Relaxed structures: amorphous B72H28 at 2.080 g/cm³

A learned potential made each cell by melting and quenching, and DFT then relaxed it at 0 K.

A cell of the glass, at a fixed density (B88H34), relaxed in r2SCAN+rVV10:
122
Lattice="9.2318 0 0 0 9.2318 0 0 0 9.2318" pbc="T T T"
B 1.719 8.944 0.048
B 3.756 4.282 0.116
B 0.276 6.349 0.125
B 0.26 0.582 0.153
B 5.395 3.96 0.386
B 6.258 5.581 0.441
B 6.695 1.428 0.543
B 3.924 2.551 0.637
H 8.099 3.497 0.722
B 5.187 6.791 0.718
B 7.887 0.308 0.924
B 2.438 3.484 0.892
H 7.355 5.429 1.125
B 8.064 6.55 1.12
B 4.087 8.034 1.086
B 4.98 0.26 1.312
B 5.78 2.642 1.313
B 4.698 5.245 1.282
B 1.77 6.252 1.261
H 2.101 1.468 1.38
B 2.932 5.085 1.395
B 2.458 7.931 1.456
B 7.309 7.993 1.477
B 1.53 0.395 1.656
B 9.081 1.075 1.807
H 8.912 2.239 1.913
B 5.635 7.965 1.906
B 4.475 1.606 2.032
B 2.896 2.222 1.983
B 0.208 6.023 2.016
H 5.888 9.201 2.166
H 0.076 4.902 2.38
B 5.611 4.221 2.531
B 8.222 7.209 2.747
B 8.251 9.005 2.709
B 2.719 3.808 2.768
B 4.04 5.071 2.825
B 1.6 6.937 2.799
H 6.628 4.739 2.873
B 5.48 2.544 3.049
H 5.494 7.596 3.003
B 1.891 8.592 3.041
B 0.621 0.444 3.13
H 1.742 4.027 3.361
H 3.992 6.075 3.428
H 7.502 0.203 3.492
B 3.819 2.173 3.457
B 0.361 7.995 3.534
H 6.418 2.09 3.602
H 9.122 3.425 3.638
H 2.048 6.253 3.648
H 7.361 6.844 3.749
B 4.356 3.73 3.77
H 2.772 8.81 3.789
H 0.739 1.293 3.917
H 6.08 0.333 4.242
H 4.119 7.712 4.207
H 8.985 5.928 4.396
H 3.601 1.498 4.549
H 0.301 7.76 4.681
B 0.004 3.567 4.81
H 5.565 5.276 4.787
H 4.373 3.921 4.934
H 7.96 1.551 4.988
H 1.822 1.999 4.985
B 6.6 7.188 5.018
H 2.397 4.492 5.055
B 4.838 7.623 5.124
B 6.126 8.815 5.131
H 6.175 2.144 5.239
H 6.782 4.007 5.346
B 9.129 5.183 5.266
H 3.096 5.962 5.404
B 1.404 4.333 5.648
B 8.506 2.33 5.689
B 1.065 2.568 5.674
B 5.541 6.075 5.655
H 2.136 9.023 5.67
B 7.857 3.978 5.835
H 8.612 8.555 5.841
B 4.04 1.397 5.92
B 7.517 8.218 6.047
B 5.67 1.657 6.161
B 3.86 6.387 6.18
B 4.798 9.037 6.184
B 2.934 0.154 6.467
B 7.146 6.588 6.503
H 0.407 0.471 6.694
B 8.276 5.423 6.685
B 0.768 5.584 6.666
B 6.468 0.082 6.849
B 0.248 1.627 6.835
B 3.777 8.004 7.058
B 2.987 1.703 7.219
B 5.066 5.462 7.181
B 4.69 2.359 7.319
H 0.487 8.032 7.3
B 1.603 2.581 7.381
B 1.734 4.363 7.443
B 8.036 2.439 7.516
B 1.223 6.923 7.491
B 6.57 1.61 7.613
B 7.742 4.221 7.674
B 3.378 4.974 7.721
B 7.029 7.829 7.728
B 4.716 3.948 7.847
B 2.972 6.703 7.762
B 5.371 8.441 7.804
B 2.774 0.339 8.186
B 6.243 4.685 8.227
B 0.115 4.997 8.236
B 5.862 6.607 8.305
B 0.28 2.015 8.482
B 3.932 1.508 8.61
B 0.411 8.117 8.623
B 5.552 0.803 8.741
B 4.255 7.398 8.665
B 1.203 3.449 8.863
B 8.647 3.454 8.899
B 4.303 9.104 8.996
B 1.801 7.236 9.134
B 8.006 7.958 9.134

A cell of the glass, at a fixed density (B88H34), relaxed in r2SCAN+rVV10:
122
Lattice="9.2318 0 0 0 9.2318 0 0 0 9.2318" pbc="T T T"
H 6.595 2.301 0.004
B 5.599 5.486 0.039
B 3.838 2.36 0.085
B 4.926 7.118 0.089
B 3.131 7.218 0.098
H 1.137 2.301 0.164
B 3.029 0.764 0.282
B 4.755 0.792 0.266
H 7.996 3.54 0.297
B 8.301 6.606 0.311
B 7.604 8.135 0.301
H 3.305 4.951 0.36
B 0.125 8.021 0.351
H 1.277 5.723 0.474
H 5.354 4.57 0.912
H 3.844 3.008 1.09
B 7.713 4.04 1.463
B 5.429 0.134 1.645
H 0.903 4.098 1.628
B 5.235 7.628 1.633
B 2.493 0.159 1.738
H 0.401 1.538 1.713
B 6.298 5.006 1.667
B 8.04 5.725 1.663
B 2.588 7.568 1.68
B 1.026 8.369 1.731
H 7.455 1.356 1.756
B 6.844 8.243 1.761
H 5.72 2.626 1.851
B 9.165 4.464 2.207
B 6.406 3.429 2.336
B 6.862 0.599 2.419
B 0.974 0.749 2.363
B 4.055 8.793 2.393
H 2.654 5.121 2.502
B 6.084 6.439 2.496
B 4.085 7.172 2.732
B 2.692 6.227 2.923
B 9.072 5.954 3.034
B 1.07 7.106 3.002
H 8.511 2.165 3.102
B 8.075 3.235 3.106
B 5.262 0.764 3.248
H 2.504 2.539 3.181
B 7.637 6.934 3.175
B 7.774 8.615 3.231
B 0.198 8.694 3.217
B 2.259 1.374 3.252
H 4.65 1.763 3.346
B 5.576 4.719 3.295
H 4.406 4.612 3.411
B 9.195 4.395 3.906
H 3.264 1.025 3.95
B 6.457 3.399 4.022
B 6.791 0.508 4.142
B 0.864 0.743 4.101
B 6.42 6.4 4.145
B 4.064 8.43 4.076
B 3.642 6.816 4.292
H 1.002 4.073 4.38
B 1.946 6.623 4.439
H 5.79 2.614 4.556
B 8.074 5.631 4.573
H 0.182 1.454 4.746
B 6.912 8.109 4.73
B 2.425 0.396 4.759
H 7.347 1.307 4.796
B 7.885 3.872 4.822
B 1.09 8.265 4.75
B 6.459 4.858 4.857
B 5.261 7.422 4.857
B 5.361 9.179 4.865
B 2.757 7.958 5.103
H 1.578 5.78 5.178
H 3.811 3.199 5.423
H 8.915 5.761 5.531
H 5.559 4.432 5.688
H 8.221 3.307 5.805
H 3.374 5.036 6.115
B 4.677 0.85 6.153
B 2.94 1.009 6.181
B 0.237 7.977 6.229
B 7.724 7.986 6.183
H 8.517 1.128 6.446
H 6.594 2.339 6.442
B 3.82 2.49 6.38
B 5.077 7.002 6.448
H 0.981 2.531 6.473
B 5.703 5.378 6.549
B 8.557 6.515 6.461
B 3.336 7.405 6.579
B 3.93 5.727 6.91
B 8.53 0.068 6.959
B 5.598 2.001 6.961
B 1.909 2.051 7.031
B 6.736 6.686 7.019
B 3.762 8.987 7.042
B 0.862 6.733 7.346
H 8.095 3.003 7.746
B 5.463 0.428 7.8
B 2.054 0.519 7.762
B 2.531 6.535 7.768
B 7.133 8.857 7.844
B 2.917 3.125 7.91
B 4.596 3.097 7.872
H 2.4 4.184 7.94
B 5 4.655 7.925
B 5.733 7.846 7.859
B 0.696 8.581 7.863
B 6.661 5.14 7.972
B 8.755 5.718 8.014
B 2.737 8.201 8.021
H 9.204 4.464 8.083
B 7.96 4.062 8.252
B 8.563 0.096 8.719
B 2.044 1.93 8.739
B 5.623 1.97 8.681
B 4.227 8.631 8.732
B 3.812 5.698 8.813
B 6.717 6.736 8.783
B 0.652 6.453 9.018
H 8.596 1.174 9.197

A cell of the glass, at a fixed density (B89H35), relaxed in r2SCAN+rVV10:
124
Lattice="9.2686 0 0 0 9.2686 0 0 0 9.2686" pbc="T T T"
B 9.102 4.728 0.046
H 0.244 8.445 0.038
B 4.69 4.414 0.143
B 2.225 6.436 0.111
B 0.819 3.294 0.277
B 5.831 8.116 0.302
B 3.708 2.799 0.378
B 3.254 5.119 0.396
B 2.018 0.323 0.491
B 6.133 1.818 0.622
H 5.03 7.301 0.565
B 6.182 4.767 0.736
B 7.714 0.923 0.946
B 0.662 6.14 0.86
B 1.033 1.693 0.958
B 7.319 8.415 1.094
H 1.927 8.631 1.132
B 2.174 3.118 1.214
B 7.006 3.322 1.153
B 5.999 0.311 1.293
B 2.882 1.547 1.267
B 5.253 3.235 1.315
H 6.184 5.752 1.368
H 0.05 6.993 1.386
B 0.824 4.496 1.54
H 3.646 7.882 1.575
B 2.154 5.736 1.685
H 7.726 7.895 2.062
B 8.825 1.14 2.185
H 0.813 1.431 2.162
H 7.796 6.071 2.263
B 2.312 4.236 2.433
H 2.284 6.5 2.555
B 3.791 8.455 2.588
H 9.082 0.099 2.709
B 5.158 0.273 2.738
B 3.346 0.868 2.706
B 7.649 3.536 2.658
H 5.879 7.118 2.823
H 1.382 8.307 2.816
B 4.861 3.341 2.903
B 9.235 4.069 2.92
H 4.688 5.734 2.921
B 7.925 5.229 3.055
B 8.657 2.36 3.294
B 5.201 7.929 3.336
B 2.334 8.799 3.307
B 3.439 3.835 3.7
B 4.886 4.855 3.679
H 0.532 6.486 3.715
B 3.86 2.133 3.815
B 6.58 4.395 3.821
B 1.271 4.073 4.021
B 2.237 1.052 4.098
B 0.065 5.448 4.066
H 3.07 6.557 4.114
B 3.456 7.66 4.145
H 7.197 8.915 4.21
B 6.04 9.143 4.189
B 5.616 1.615 4.284
B 0.929 2.196 4.322
B 7.048 2.692 4.303
B 7.637 5.647 4.661
B 8.523 1.763 4.83
H 8.353 0.605 4.941
H 7.441 6.784 4.914
B 5.02 7.948 4.978
B 2.254 8.816 5.02
B 5.644 5.398 5.118
B 3.225 3.217 5.241
B 4.067 4.742 5.348
B 4.39 1.91 5.428
H 5.554 6.685 5.409
B 1.575 3.341 5.487
B 6.992 4.217 5.502
B 0.931 4.994 5.492
H 1.239 8.431 5.516
H 3.389 5.642 5.638
B 5.142 0.384 5.739
B 3.203 0.715 5.779
B 3.683 8.27 5.819
H 1.547 5.902 5.906
B 0.35 2.205 5.988
B 8.46 4.965 6.044
B 8.023 2.881 6.159
H 0.529 0.674 6.35
B 4.353 3.308 6.397
B 0.351 3.82 6.597
B 5.629 4.484 6.59
H 8.273 8.518 6.553
H 3.521 7.593 6.776
H 8.221 5.702 6.932
B 6.058 0.559 7.147
B 2.666 1.299 7.228
H 3.064 5.424 7.23
H 5.501 7.486 7.204
B 7.385 1.874 7.323
B 1.687 2.805 7.285
B 0.876 1.205 7.395
H 5.667 5.636 7.492
B 7.656 8.948 7.476
H 0.384 6.717 7.634
H 2.003 8.221 7.624
B 5.124 3.299 7.806
B 6.066 8.29 7.844
B 3.43 2.667 7.884
B 1.968 0.036 8.044
B 0.945 4.224 8.104
B 5.958 1.947 8.152
B 2.409 5.273 8.178
B 8.474 1.1 8.336
B 5.985 4.68 8.306
B 0.834 5.973 8.427
H 7.635 6.541 8.644
H 4.111 0.018 8.771
B 5.329 0.418 8.819
B 3.35 1.038 8.836
B 2.401 3.695 8.8
B 7.29 7.644 8.81
B 0.615 0.471 8.954
B 7.42 2.373 8.966
B 7.517 4.215 9.073
B 8.371 8.918 9.101
H 2.796 7.445 9.251

A cell of the glass, at a fixed density (B88H34), relaxed in r2SCAN+rVV10:
122
Lattice="9.2318 0 0 0 9.2318 0 0 0 9.2318" pbc="T T T"
B 3.897 1.805 0.096
H 1.087 4.442 0.119
H 6.306 2.104 0.182
B 8.896 8.377 0.258
B 9.017 1.969 0.431
B 3.608 4.664 0.409
H 1.507 6.563 0.402
B 4.191 0.067 0.564
H 5.968 5.128 0.574
H 3.309 8.235 0.712
B 0.634 0.507 0.763
B 2.861 3.14 0.752
B 4.551 3.219 0.889
H 0.058 5.347 0.936
H 8.912 7.39 0.884
B 8.15 0.608 1.021
H 0.032 2.892 1.081
H 7.232 3.566 1.204
H 3.377 5.52 1.171
H 4.722 6.625 1.403
H 6.856 6.385 1.566
H 1.332 0.527 1.712
H 2.217 2.992 1.725
H 5.132 3.154 1.902
B 8.914 5.221 2.039
H 2.121 7.55 1.991
H 6.762 8.122 2.027
H 7.753 0.562 2.124
B 7.599 4.134 2.158
B 4.302 8.932 2.228
B 7.38 5.815 2.445
B 4.539 7.213 2.4
H 9.054 7.682 2.548
H 1.978 5.17 2.575
H 5.994 1.468 2.654
B 5.829 8.246 2.715
B 2.952 7.75 2.809
H 0.674 2.867 2.855
B 9.212 3.79 3.097
B 0.945 5.309 3.111
B 8.879 6.648 3.085
B 5.405 0.6 3.199
H 3.31 1.957 3.169
H 5.354 4.457 3.236
H 3.656 5.169 3.248
B 6.496 4.664 3.365
B 3.727 0.905 3.525
H 1.408 0.341 3.558
H 7.273 2.115 3.565
B 7.6 3.366 3.622
B 3.777 6.302 3.565
H 7.939 -0.001 3.787
B 2.368 8.993 3.941
B 5.417 6.986 4.043
B 6.936 6.131 4.213
B 6.081 8.598 4.304
B 0.876 6.473 4.359
B 2.399 7.235 4.432
H 4.358 3.144 4.474
H 0.877 1.814 4.62
B 0.771 4.8 4.8
B 8.489 7.128 4.81
B 7.787 8.647 4.829
B 5.11 0.696 4.906
B 7.569 2.209 4.865
B 8.691 3.583 4.852
H 1.997 4.201 4.872
B 3.514 0.301 5.134
B 7.051 4.513 5.088
B 3.996 6.526 5.185
B 9.216 2.043 5.36
B 4.722 8.228 5.486
B 4.278 3.483 5.604
B 8.029 0.826 5.725
B 2.113 8.757 5.684
B 6.374 1.563 5.95
B 0.271 6.133 5.919
B 7.693 6.091 5.867
B 6.427 9.066 5.894
B 2.722 4.091 5.96
B 5.742 4.179 6.114
B 8.59 4.653 6.123
B 3.124 7.57 6.121
B 4.198 5.164 6.189
B 2.56 0.991 6.302
B 2.914 2.53 6.558
B 5.466 2.658 6.833
B 9.152 1.344 6.878
B 0.129 3.204 6.851
B 1.093 0.182 7.013
B 1.504 6.573 7.111
B 5.23 8.376 7.084
B 1.719 3.651 7.261
B 6.956 6.645 7.286
B 7.485 1.027 7.386
B 2.564 5.185 7.374
B 5.619 5.364 7.423
B 6.872 8.432 7.469
B 4.046 1.868 7.643
B 0.456 7.879 7.595
B 6.394 3.915 7.711
B 3.119 6.951 7.733
B 8.109 3.988 7.77
B 5.233 6.946 7.963
B 4.131 0.236 8.085
B 8.552 2.341 8.092
B 4.092 5.556 8.075
B 8.141 7.574 8.093
B 1.063 1.393 8.434
B 2.407 2.44 8.389
H 7.778 6.352 8.37
B 5.347 2.74 8.622
H 8.571 4.725 8.58
B 1.757 7.268 8.726
B 1.296 8.916 8.676
B 2.093 4.15 8.833
B 2.948 8.44 8.767
B 5.533 8.604 8.772
B 7.283 9.06 8.911
B 7.396 1.585 9.05
B 5.295 4.535 9.044
H 5.481 7.276 9.199
